Relaxed structures: Pm-3m TmAu(100) on Im-3 IrP3(100)

5 cells of TmAu(100) on 1 of IrP3(100), with [02-1] along [001]; the film is strained by +2.2% and +2.2% in the plane and −2.4% along its normal. The learned potential PET-MAD placed the film on the substrate, for up to three pairs of terminations. DFT then relaxed up to 6 Å on each side of the interface, with the rest of the substrate held and the rest of the film rigid, and the same atoms of each slab alone.

The interface (20 Au, 24 Ir, 72 P and 20 Tm atoms), relaxed in r2SCAN+rVV10:
136
Lattice="8.0195 0 0 0 8.0195 0 0 0 50.4" pbc="T T F"
P 8.014 2.872 6.918
P 8.017 5.144 6.913
P 2.932 0 7.58
P 5.08 0.001 7.58
P 4.004 2.99 7.829
P 4.005 5.03 7.832
Ir 1.95 2.015 8.351
Ir 6.06 2.014 8.353
Ir 1.949 6.005 8.351
Ir 6.061 6.006 8.354
P 8.017 1.093 9.188
P 1.126 4.01 9.222
P 6.882 4.009 9.222
P 8.016 6.927 9.184
P 2.884 1.181 10.294
P 5.126 1.181 10.295
P 2.885 6.838 10.295
P 5.126 6.838 10.297
P 1.169 4.01 11.446
P 6.849 4.011 11.445
P 0.001 1.115 11.512
P 0 6.907 11.512
Ir 2.005 2.005 12.316
Ir 6.015 2.005 12.316
Ir 2.005 6.015 12.316
Ir 6.015 6.015 12.316
P 2.841 0 13.206
P 5.178 0 13.206
P 4.01 2.895 13.152
P 4.01 5.125 13.152
P 1.115 2.841 14.321
P 6.904 2.841 14.321
P 1.115 5.178 14.321
P 6.904 5.178 14.321
P 2.841 0 15.436
P 5.178 0 15.436
P 4.01 2.895 15.489
P 4.01 5.125 15.489
Ir 2.005 2.005 16.326
Ir 6.015 2.005 16.326
Ir 2.005 6.015 16.326
Ir 6.015 6.015 16.326
P 0 1.115 17.162
P 1.169 4.01 17.215
P 6.851 4.01 17.215
P 0 6.904 17.162
P 2.895 1.169 18.33
P 5.125 1.169 18.33
P 2.895 6.851 18.33
P 5.125 6.851 18.33
P 1.169 4.01 19.445
P 6.851 4.01 19.445
P 0 1.115 19.499
P 0 6.904 19.499
Ir 2.005 2.005 20.335
Ir 6.015 2.005 20.335
Ir 2.005 6.015 20.335
Ir 6.015 6.015 20.335
P 2.841 0 21.225
P 5.178 0 21.225
P 4.01 2.895 21.172
P 4.01 5.125 21.172
P 1.115 2.841 22.34
P 6.904 2.841 22.34
P 1.115 5.178 22.34
P 6.904 5.178 22.34
P 2.841 0 23.455
P 5.178 0 23.455
P 4.01 2.895 23.509
P 4.01 5.125 23.509
Ir 2.005 2.005 24.345
Ir 6.015 2.005 24.345
Ir 2.005 6.015 24.345
Ir 6.015 6.015 24.345
P 0.003 1.118 25.114
P 8.016 6.902 25.114
P 1.167 4.008 25.29
P 6.853 4.013 25.29
P 5.114 1.163 26.339
P 2.904 6.859 26.339
P 2.888 1.177 26.372
P 5.13 6.846 26.37
P 8.015 1.164 27.422
P 0.001 6.862 27.423
P 1.153 4.01 27.575
P 6.863 4.017 27.575
Ir 6.028 1.994 28.286
Ir 1.988 6.033 28.288
Ir 1.993 1.96 28.387
Ir 6.022 6.066 28.386
P 4.038 2.915 29.16
P 3.978 5.112 29.164
P 5.157 0.102 29.299
P 2.858 7.926 29.301
Tm 8.015 0.008 29.937
P 0.785 2.471 30.601
P 7.225 5.567 30.604
Tm 6.226 3.099 31.018
Tm 1.783 4.941 31.025
Tm 3.145 1.531 31.397
Tm 4.865 6.508 31.399
Au 5.519 0.934 33.175
Au 0.792 2.479 33.188
Au 4.002 4.028 33.171
Au 7.233 5.598 33.186
Au 2.491 7.127 33.174
Tm 8.017 0.027 34.583
Tm 6.42 3.252 34.72
Tm 1.595 4.819 34.726
Tm 3.197 1.622 34.802
Tm 4.821 6.444 34.801
Au 5.612 0.826 36.529
Au 0.8 2.43 36.529
Au 4.008 4.034 36.529
Au 7.216 5.638 36.529
Au 2.404 7.241 36.529
Tm 8.018 0.024 38.241
Tm 3.206 1.628 38.241
Tm 6.414 3.232 38.241
Tm 1.602 4.836 38.241
Tm 4.81 6.439 38.241
Au 5.61 0.829 39.985
Au 0.799 2.433 39.985
Au 4.006 4.037 39.985
Au 7.214 5.641 39.985
Au 2.403 7.245 39.985
Tm 8.011 0.018 41.823
Tm 3.199 1.621 41.823
Tm 6.407 3.225 41.823
Tm 1.595 4.829 41.823
Tm 4.803 6.433 41.823
Au 5.603 0.822 43.356
Au 0.791 2.426 43.356
Au 3.999 4.03 43.356
Au 7.207 5.633 43.356
Au 2.395 7.237 43.356

The strained slab of Pm-3m TmAu(100) alone (20 Au and 20 Tm atoms), relaxed in r2SCAN+rVV10:
40
Lattice="8.0195 0 0 0 8.0195 0 0 0 25.6" pbc="T T F"
Tm 0.004 0.041 7.006
Tm 3.212 1.645 7.006
Tm 6.42 3.249 7.006
Tm 1.608 4.853 7.006
Tm 4.816 6.457 7.006
Au 5.617 0.844 8.425
Au 0.806 2.447 8.425
Au 4.014 4.051 8.425
Au 7.221 5.655 8.425
Au 2.41 7.259 8.425
Tm 0.004 0.041 10.342
Tm 3.212 1.644 10.342
Tm 6.42 3.248 10.342
Tm 1.608 4.852 10.342
Tm 4.816 6.456 10.342
Au 5.618 0.842 12.019
Au 0.806 2.446 12.019
Au 4.014 4.05 12.019
Au 7.221 5.654 12.019
Au 2.41 7.258 12.019
Tm 0.004 0.04 13.731
Tm 3.212 1.644 13.731
Tm 6.42 3.248 13.731
Tm 1.608 4.852 13.731
Tm 4.816 6.456 13.731
Au 5.616 0.845 15.475
Au 0.804 2.449 15.475
Au 4.012 4.053 15.475
Au 7.22 5.657 15.475
Au 2.408 7.261 15.475
Tm 8.017 0.034 17.313
Tm 3.205 1.638 17.313
Tm 6.413 3.242 17.313
Tm 1.601 4.846 17.313
Tm 4.809 6.449 17.313
Au 5.609 0.838 18.846
Au 0.797 2.442 18.846
Au 4.005 4.046 18.846
Au 7.213 5.65 18.846
Au 2.401 7.254 18.846
